Relaxed point defects in ZrSn2Se4 (Pbam)

Each is one defect in a periodic cell, named by the atoms that it adds and removes. Nearby atoms may have rearranged, and its site needn't be the most stable one. Unless it was free, the lattice is the bulk crystal's, which may come from another functional.

Zr in place of one Se atom (Se31Sn16Zr9, charge -1, atomic moments summing to 0.5 μB), relaxed in r2SCAN+rVV10:
56
Lattice="-7.9532 0 7.7921 -7.9532 0 -7.7921 0 -12.8747 0" pbc="T T T"
Sn -7.354 -7.752 -6.674
Zr -6.364 -10.436 -5.876
Sn -9.277 -4.217 -5.856
Se -9.725 -0.766 -5.801
Sn -10.844 -11.049 -4.89
Se -8.322 -10.282 -4.115
Se -6.789 -2.354 -4.121
Se -4.82 -9.207 -4.005
Zr -11.825 -6.546 -3.866
Se -11.095 -3.917 -3.87
Zr -8.128 -0.07 -3.772
Sn -2.569 -10.707 -1.95
Se -2.236 -7.209 -1.964
Se -5.793 -6.048 -1.972
Se -13.586 -5.73 -1.967
Sn -5.109 -1.905 -2.025
Se -6.128 -12.231 -1.95
Sn -6.585 -8.753 -1.94
Se -10.034 -7.097 -1.923
Sn -9.243 -4.415 -1.941
Sn -13.205 -1.87 -1.948
Sn -11 -11.684 -1.778
Se -9.539 -1.116 -1.827
Se -8.916 -10.522 -0.236
Se -12.946 -9.077 -0.054
Se -3.181 -3.943 -0.05
Zr -0.193 -0.095 -0.12
Zr -4.035 -6.554 -0.006
Zr -11.879 -6.523 -0.007
Se -11.037 -3.969 0.046
Se -6.878 -2.648 -0.024
Zr -7.811 -0.116 0.013
Se -4.713 -9.121 0.075
Se -0.69 -10.424 0.194
Se -14.747 -2.358 0.201
Sn -10.728 -11.214 1.647
Se -10.137 -7.235 1.945
Se -2.1 -6.97 1.926
Se -13.634 -5.741 1.918
Se -9.66 -0.823 1.878
Se -6.101 -12.261 1.982
Sn -6.549 -8.545 2.031
Se -5.71 -5.902 1.988
Sn -9.248 -4.615 1.97
Sn -5.198 -2.018 2.02
Sn -13.556 -0.543 1.97
Se -8.937 -10.391 3.68
Zr -7.991 -0.031 3.836
Zr -11.956 -6.572 3.852
Se -11.068 -4.022 3.92
Se -7.094 -2.587 3.939
Se -4.772 -9.019 4.006
Se -6.304 -12.204 5.808
Se -9.882 -0.58 5.766
Sn -9.265 -4.585 5.878
Sn -7.021 -8.084 5.984

Zr in place of one Se atom (Se31Sn16Zr9, charge -3, atomic moments summing to 0.5 μB), loosely relaxed in r2SCAN+rVV10:
56
Lattice="-7.9532 0 7.7921 -7.9532 0 -7.7921 0 -12.8747 0" pbc="T T T"
Sn -7.395 -7.283 -6.747
Se -9.858 -0.49 -5.851
Zr -6.753 -10.163 -5.796
Sn -9.14 -4.608 -5.843
Se -5.09 -8.953 -4.09
Se -8.623 -10.303 -3.954
Zr -11.902 -6.57 -3.81
Se -10.888 -4.046 -3.841
Se -7.57 -2.69 -3.816
Zr -8.194 -0.157 -3.72
Sn -5.128 -1.651 -3.359
Se -6.156 -12.385 -2.018
Se -5.697 -5.856 -1.953
Sn -6.822 -8.549 -1.928
Se -2.253 -7.357 -1.937
Se -10.135 -7.28 -1.869
Se -13.555 -5.724 -1.917
Sn -8.973 -4.591 -1.916
Se -13.973 -12.551 -1.824
Sn -13.341 -2.377 -1.767
Se -9.846 -0.446 -1.683
Sn -10.748 -10.792 -0.839
Se -6.978 -2.662 -0.116
Zr -0.07 -0.254 -0.063
Se -8.259 -10.368 0.047
Se -0.579 -10.402 0.03
Se -4.909 -9.091 -0.027
Zr -4.039 -6.564 -0.008
Zr -11.802 -6.407 0.038
Se -2.965 -4.04 -0.013
Se -10.815 -3.943 0.045
Se -13.099 -8.927 0.101
Se -15.242 -2.732 0.114
Zr -7.773 -0.155 0.089
Sn -2.583 -10.635 1.898
Sn -5.284 -2.338 1.907
Se -5.909 -12.52 2.006
Sn -6.766 -8.521 1.972
Se -10.106 -7.254 1.951
Se -2.316 -7.346 1.982
Se -5.664 -5.824 1.996
Se -13.474 -5.536 1.988
Sn -8.998 -4.635 1.968
Se -9.543 -0.761 2.017
Sn -11.242 -11.494 2.061
Sn -13.789 -0.001 2.06
Zr -11.85 -6.492 3.923
Se -7.124 -2.724 3.931
Zr -7.776 -0.064 3.936
Se -8.34 -10.355 4.004
Se -4.898 -9.085 3.974
Se -10.76 -4.057 3.977
Sn -10.808 -10.91 4.958
Se -9.744 -0.538 5.73
Sn -6.897 -8.408 5.76
Sn -9.012 -4.789 5.985

Zr in place of one Se atom (Se31Sn16Zr9, charge -5, atomic moments summing to 0.6 μB), relaxed in r2SCAN+rVV10:
56
Lattice="-7.9532 0 7.7921 -7.9532 0 -7.7921 0 -12.8747 0" pbc="T T T"
Sn -7.399 -7.373 -6.565
Se -9.841 -0.445 -5.875
Sn -9.059 -4.596 -5.805
Zr -6.759 -10.184 -5.69
Se -5.086 -8.938 -4.011
Se -8.723 -10.262 -3.884
Zr -11.87 -6.716 -3.827
Se -10.869 -4.145 -3.847
Se -7.675 -2.714 -3.8
Zr -8.089 -0.031 -3.831
Sn -5.207 -1.722 -3.45
Se -6.098 -12.405 -2.042
Se -5.688 -5.811 -1.974
Sn -6.905 -8.497 -1.933
Se -2.297 -7.346 -1.939
Se -13.491 -5.696 -1.934
Sn -8.916 -4.561 -1.915
Se -13.94 -12.565 -1.818
Se -10.164 -7.324 -1.843
Sn -13.311 -2.367 -1.746
Se -9.792 -0.471 -1.749
Sn -10.759 -10.868 -0.904
Se -4.972 -9.062 -0.054
Se -6.957 -2.656 -0.113
Zr -0.088 -0.233 -0.062
Se -8.28 -10.362 0.016
Zr -4.087 -6.56 -0.008
Zr -11.822 -6.457 0.049
Se -2.943 -4.06 0.022
Se -10.813 -3.965 0.038
Se -15.349 -2.772 -0.011
Zr -7.799 -0.135 0.018
Se -0.534 -10.381 0.064
Se -13.102 -8.924 0.159
Sn -2.621 -10.522 1.918
Se -2.339 -7.383 1.909
Sn -8.985 -4.653 1.933
Sn -5.248 -2.287 1.895
Se -5.894 -12.484 1.97
Sn -11.3 -11.584 1.966
Se -10.107 -7.264 1.974
Se -5.673 -5.872 2.025
Se -13.467 -5.529 1.989
Se -9.497 -0.771 2.005
Sn -13.755 -0.071 1.964
Sn -6.743 -8.573 2.087
Zr -11.844 -6.472 3.922
Se -7.063 -2.696 3.922
Zr -7.756 -0.014 3.928
Se -8.34 -10.357 4.008
Se -4.832 -9.156 3.962
Se -10.702 -4.059 3.976
Sn -10.833 -10.941 4.84
Se -9.725 -0.545 5.701
Sn -8.977 -4.766 6.021
Sn -7.072 -8.047 6.09

Zr in place of one Sn atom (Se32Sn15Zr9, charge +2), loosely relaxed in r2SCAN+rVV10:
56
Lattice="-7.9532 0 7.7921 -7.9532 0 -7.7921 0 -12.8747 0" pbc="T T T"
Se -9.802 -0.461 -5.862
Se -6.074 -12.455 -5.846
Zr -6.642 -10.013 -5.848
Sn -9.213 -4.618 -5.826
Se -8.578 -10.178 -3.996
Se -5.013 -8.984 -4.001
Zr -3.977 -6.38 -3.886
Se -7.241 -2.573 -3.875
Se -10.96 -3.941 -3.848
Zr -8.03 -0.058 -3.823
Se -6.172 -12.243 -1.979
Sn -2.632 -10.477 -2.006
Se -2.27 -7.244 -1.96
Sn -9.122 -4.649 -1.971
Sn -13.283 -1.984 -1.95
Sn -5.346 -1.986 -1.969
Se -9.86 -0.336 -1.964
Sn -10.591 -10.432 -1.895
Sn -6.719 -8.338 -1.946
Se -10.225 -7.245 -1.904
Se -5.739 -5.758 -1.936
Se -13.688 -5.745 -1.934
Zr -7.959 -12.84 -0.001
Se -8.712 -10.223 0.032
Se -4.934 -8.996 0.014
Zr -3.988 -6.468 0.021
Zr -11.928 -6.385 0.016
Se -10.93 -3.922 -0.017
Se -3.008 -3.944 -0.014
Se -15.173 -2.576 -0.044
Se -7.194 -2.544 -0.029
Se -0.63 -10.189 0.091
Se -12.972 -8.988 0.081
Se -6.15 -12.236 1.933
Sn -10.559 -10.808 1.947
Sn -2.648 -10.675 1.946
Sn -6.746 -8.284 1.939
Sn -13.258 -2.996 1.948
Sn -5.35 -2.008 1.927
Se -9.757 -0.561 1.935
Se -10.219 -7.167 1.964
Se -2.227 -7.199 1.967
Se -13.71 -5.701 1.956
Se -5.708 -5.702 1.955
Sn -9.161 -4.606 1.969
Zr -7.949 -12.846 3.874
Se -8.707 -10.228 3.869
Se -4.949 -8.99 3.874
Zr -3.999 -6.464 3.898
Se -7.175 -2.544 3.896
Se -10.932 -3.91 3.952
Sn -6.73 -8.321 5.834
Se -9.845 -0.369 5.824
Se -6.169 -12.243 5.854
Sn -9.126 -4.655 5.901
Zr -8.026 -0.062 7.7

Zr in place of one Sn atom (Se32Sn15Zr9, charge +1, atomic moments summing to 0.6 μB), loosely relaxed in r2SCAN+rVV10:
56
Lattice="-7.9532 0 7.7921 -7.9532 0 -7.7921 0 -12.8747 0" pbc="T T T"
Se -9.751 -0.465 -5.851
Zr -6.703 -10.017 -5.797
Sn -9.222 -4.568 -5.817
Se -8.677 -10.107 -3.969
Se -5.025 -8.976 -3.987
Zr -7.887 -12.755 -3.935
Zr -11.928 -6.46 -3.883
Zr -3.996 -6.377 -3.89
Se -7.266 -2.533 -3.864
Se -10.993 -3.917 -3.849
Sn -2.642 -10.566 -1.982
Se -2.276 -7.224 -1.953
Sn -9.14 -4.585 -1.968
Sn -5.355 -1.988 -2
Se -9.759 -0.457 -1.989
Se -6.14 -12.222 -1.945
Sn -10.612 -10.708 -1.906
Sn -6.726 -8.31 -1.947
Se -10.21 -7.196 -1.906
Se -13.693 -5.734 -1.944
Se -5.746 -5.726 -1.929
Sn -13.259 -1.99 -1.938
Zr -7.989 -12.856 -0.034
Se -8.762 -10.256 0.012
Se -4.945 -8.973 0.02
Zr -11.947 -6.412 0.008
Zr -3.991 -6.446 0.026
Se -10.958 -3.917 -0.01
Se -3.02 -3.917 -0.021
Se -15.164 -2.584 -0.047
Se -7.155 -2.543 -0.019
Se -0.649 -10.2 0.09
Se -12.984 -8.982 0.117
Se -13.978 -12.489 1.877
Se -6.15 -12.23 1.928
Sn -2.662 -10.729 1.939
Sn -5.325 -1.987 1.929
Se -9.756 -0.595 1.933
Sn -10.582 -10.85 1.954
Sn -6.733 -8.278 1.957
Se -10.221 -7.161 1.97
Se -2.207 -7.159 1.957
Se -13.73 -5.69 1.963
Se -5.714 -5.695 1.966
Sn -9.178 -4.594 1.953
Sn -13.306 -2.966 2.002
Zr -7.933 -12.859 3.838
Se -8.74 -10.254 3.883
Se -4.933 -8.987 3.88
Se -10.939 -3.895 3.944
Se -7.141 -2.547 3.895
Se -6.176 -12.259 5.833
Se -9.8 -0.397 5.82
Sn -6.701 -8.323 5.864
Sn -9.143 -4.644 5.894
Zr -7.996 -0.068 7.717

Sn in place of one Se atom (Se31Sn17Zr8, charge -2), loosely relaxed in r2SCAN+rVV10:
56
Lattice="-7.9532 0 7.7921 -7.9532 0 -7.7921 0 -12.8747 0" pbc="T T T"
Sn -6.684 -8.489 -5.861
Sn -9.047 -4.553 -5.852
Se -9.716 -0.569 -5.861
Se -6.155 -12.108 -5.811
Zr -8.026 -12.846 -3.923
Se -8.814 -10.27 -3.857
Se -4.884 -8.996 -3.893
Zr -3.988 -6.415 -3.894
Se -11.051 -3.919 -3.905
Se -7.144 -2.531 -3.867
Se -6.165 -12.213 -1.961
Sn -2.691 -10.859 -1.971
Se -2.201 -7.123 -1.961
Sn -9.262 -4.521 -1.97
Sn -13.296 -1.904 -1.997
Sn -5.268 -1.941 -2.019
Sn -10.65 -10.9 -1.942
Sn -6.667 -8.382 -1.941
Se -10.191 -7.124 -1.947
Se -13.72 -5.848 -1.934
Se -5.723 -5.781 -1.912
Se -9.734 -0.622 -1.941
Zr -7.898 -12.865 -0.01
Se -8.825 -10.301 -0.007
Se -0.914 -10.296 -0.007
Se -12.803 -9.026 -0.018
Se -4.851 -9.03 -0.013
Zr -11.941 -6.455 0.009
Zr -3.921 -6.485 0.014
Se -2.982 -3.968 0.019
Se -11.048 -3.909 0.007
Sn -15.242 -2.813 0.012
Se -7.043 -2.529 -0.006
Zr -15.699 -0.006 -0.015
Se -6.171 -12.194 1.94
Sn -10.649 -10.885 1.933
Sn -6.672 -8.385 1.92
Se -5.745 -5.777 1.916
Se -9.746 -0.611 1.916
Sn -2.672 -10.849 1.97
Se -2.198 -7.159 1.974
Se -10.171 -7.132 1.953
Se -13.739 -5.855 1.952
Sn -9.257 -4.522 1.979
Sn -13.277 -1.875 1.968
Sn -5.258 -1.916 2.007
Se -7.153 -2.534 3.822
Zr -8.03 -12.847 3.894
Se -8.822 -10.268 3.864
Se -4.904 -8.998 3.881
Zr -3.993 -6.421 3.877
Se -11.051 -3.912 3.914
Se -6.151 -12.138 5.771
Se -9.71 -0.577 5.839
Sn -6.708 -8.466 5.853
Sn -9.067 -4.519 5.87

Sn in place of one Se atom (Se31Sn17Zr8, charge -1, atomic moments summing to 0.6 μB), relaxed in r2SCAN+rVV10:
56
Lattice="-7.9532 0 7.7921 -7.9532 0 -7.7921 0 -12.8747 0" pbc="T T T"
Se -9.684 -0.635 -5.886
Se -6.164 -12.098 -5.806
Sn -6.675 -8.476 -5.85
Sn -9.142 -4.568 -5.817
Zr -8.004 -12.859 -3.9
Se -8.852 -10.294 -3.878
Se -4.865 -9 -3.889
Zr -3.99 -6.424 -3.878
Se -11.054 -3.9 -3.9
Se -7.104 -2.521 -3.868
Se -6.181 -12.197 -1.962
Sn -6.674 -8.382 -1.952
Sn -5.26 -1.925 -1.993
Sn -13.276 -1.826 -2.029
Sn -10.665 -10.899 -1.934
Sn -2.671 -10.919 -1.928
Se -10.177 -7.114 -1.946
Se -2.205 -7.142 -1.949
Se -13.732 -5.825 -1.939
Se -5.748 -5.773 -1.922
Sn -9.266 -4.509 -1.949
Se -9.734 -0.625 -1.945
Zr -7.919 -12.854 -0.005
Se -8.83 -10.292 -0.008
Se -0.842 -10.327 0.001
Se -12.806 -9.014 -0.016
Se -4.868 -9.019 -0.014
Zr -3.955 -6.472 0.002
Zr -11.935 -6.448 0.002
Se -3.007 -3.95 0.017
Se -11.058 -3.896 0.014
Sn -15.114 -2.884 -0.003
Se -7.053 -2.523 -0.012
Zr -15.73 -0.012 -0.008
Se -6.174 -12.183 1.936
Sn -10.657 -10.878 1.932
Sn -2.662 -10.912 1.931
Sn -6.671 -8.395 1.934
Se -5.75 -5.783 1.931
Se -9.755 -0.614 1.916
Se -2.223 -7.155 1.967
Se -10.18 -7.116 1.954
Se -13.725 -5.844 1.961
Sn -9.255 -4.509 1.968
Sn -5.256 -1.912 1.973
Sn -13.25 -1.809 1.987
Se -7.123 -2.523 3.818
Zr -8.012 -12.852 3.862
Se -8.852 -10.285 3.892
Se -4.865 -8.999 3.874
Zr -3.997 -6.421 3.891
Se -11.057 -3.901 3.908
Se -6.176 -12.114 5.767
Sn -6.682 -8.45 5.832
Sn -9.154 -4.544 5.837
Se -9.674 -0.632 5.855

Sn in place of one Zr atom (Se32Sn17Zr7, charge -2), relaxed in r2SCAN+rVV10:
56
Lattice="-7.9532 0 7.7921 -7.9532 0 -7.7921 0 -12.8747 0" pbc="T T T"
Sn -7.954 -12.872 -7.79
Sn -6.708 -8.416 -5.857
Sn -9.22 -4.367 -5.851
Se -6.051 -12.269 -5.663
Se -9.833 -0.662 -5.659
Se -8.819 -10.308 -3.872
Se -4.867 -8.987 -3.912
Se -11.055 -3.881 -3.871
Se -7.103 -2.588 -3.856
Zr -7.946 -0.004 -3.929
Sn -10.653 -10.965 -1.955
Sn -2.652 -10.854 -1.959
Sn -6.659 -8.403 -1.951
Se -2.198 -7.082 -1.952
Se -13.728 -5.85 -1.958
Sn -13.236 -1.955 -1.96
Sn -5.249 -1.905 -1.966
Se -6.171 -12.208 -1.901
Se -10.162 -7.099 -1.947
Se -5.743 -5.784 -1.945
Sn -9.232 -4.482 -1.946
Se -9.732 -0.661 -1.899
Se -8.851 -10.317 0.004
Se -0.934 -10.112 0.011
Se -12.817 -9.015 0.012
Se -4.846 -8.981 0.001
Zr -11.951 -6.445 -0.007
Zr -3.955 -6.43 0.007
Se -11.057 -3.896 -0.007
Se -3.092 -3.86 -0.018
Se -14.972 -2.761 -0.019
Se -7.052 -2.557 -0.01
Zr -7.952 0 0.002
Se -6.169 -12.208 1.895
Sn -6.67 -8.395 1.939
Se -10.158 -7.093 1.939
Se -13.709 -5.791 1.949
Se -5.748 -5.774 1.942
Sn -9.245 -4.475 1.944
Sn -5.253 -1.905 1.95
Se -9.743 -0.669 1.897
Sn -10.658 -10.968 1.957
Sn -2.667 -10.919 1.952
Se -2.173 -7.026 1.951
Sn -13.257 -2.026 1.956
Zr -7.963 -12.872 3.916
Se -8.807 -10.291 3.853
Se -4.848 -8.995 3.865
Zr -11.928 -6.437 3.892
Zr -3.976 -6.438 3.891
Se -11.037 -3.887 3.904
Se -7.087 -2.565 3.866
Se -6.081 -12.217 5.651
Se -9.849 -0.609 5.652
Sn -6.686 -8.506 5.844
Sn -9.198 -4.456 5.851

Sn in place of one Zr atom (Se32Sn17Zr7, charge -1, atomic moments summing to 0.7 μB), loosely relaxed in r2SCAN+rVV10:
56
Lattice="-7.9532 0 7.7921 -7.9532 0 -7.7921 0 -12.8747 0" pbc="T T T"
Sn -7.951 0 -7.788
Sn -6.716 -8.359 -5.855
Se -6.088 -12.268 -5.764
Sn -9.23 -4.404 -5.843
Se -9.787 -0.686 -5.762
Se -8.829 -10.325 -3.888
Se -4.884 -8.982 -3.928
Se -11.055 -3.881 -3.877
Se -7.102 -2.587 -3.851
Zr -7.946 -0.013 -3.935
Sn -2.668 -10.842 -1.978
Se -2.21 -7.12 -1.95
Se -13.724 -5.825 -1.956
Sn -13.2 -1.928 -1.973
Sn -5.244 -1.922 -1.96
Se -6.187 -12.214 -1.934
Sn -10.645 -10.933 -1.948
Sn -6.657 -8.399 -1.947
Se -10.162 -7.106 -1.948
Se -5.744 -5.787 -1.944
Sn -9.238 -4.494 -1.942
Se -9.719 -0.646 -1.927
Se -8.846 -10.319 0.009
Se -0.91 -10.237 0.021
Se -12.828 -8.996 0.018
Se -4.843 -8.994 0.001
Zr -11.942 -6.436 -0.01
Zr -3.963 -6.438 0.006
Se -11.061 -3.88 -0.007
Se -3.079 -3.878 -0.024
Se -14.996 -2.638 -0.029
Se -7.059 -2.554 -0.016
Zr -7.953 0.001 0.004
Se -6.175 -12.221 1.922
Sn -6.667 -8.384 1.935
Se -10.159 -7.09 1.938
Se -13.697 -5.753 1.944
Se -5.745 -5.77 1.943
Sn -9.248 -4.477 1.94
Sn -5.261 -1.937 1.942
Se -9.731 -0.668 1.928
Sn -10.662 -10.956 1.952
Sn -2.705 -10.949 1.967
Se -2.179 -7.05 1.95
Sn -13.243 -2.033 1.973
Se -8.807 -10.29 3.848
Zr -7.96 -12.863 3.916
Se -4.85 -8.994 3.871
Zr -11.929 -6.438 3.892
Zr -3.976 -6.438 3.892
Se -11.021 -3.893 3.921
Se -7.076 -2.551 3.883
Se -6.13 -12.193 5.755
Sn -6.675 -8.469 5.836
Sn -9.19 -4.515 5.849
Se -9.805 -0.602 5.759
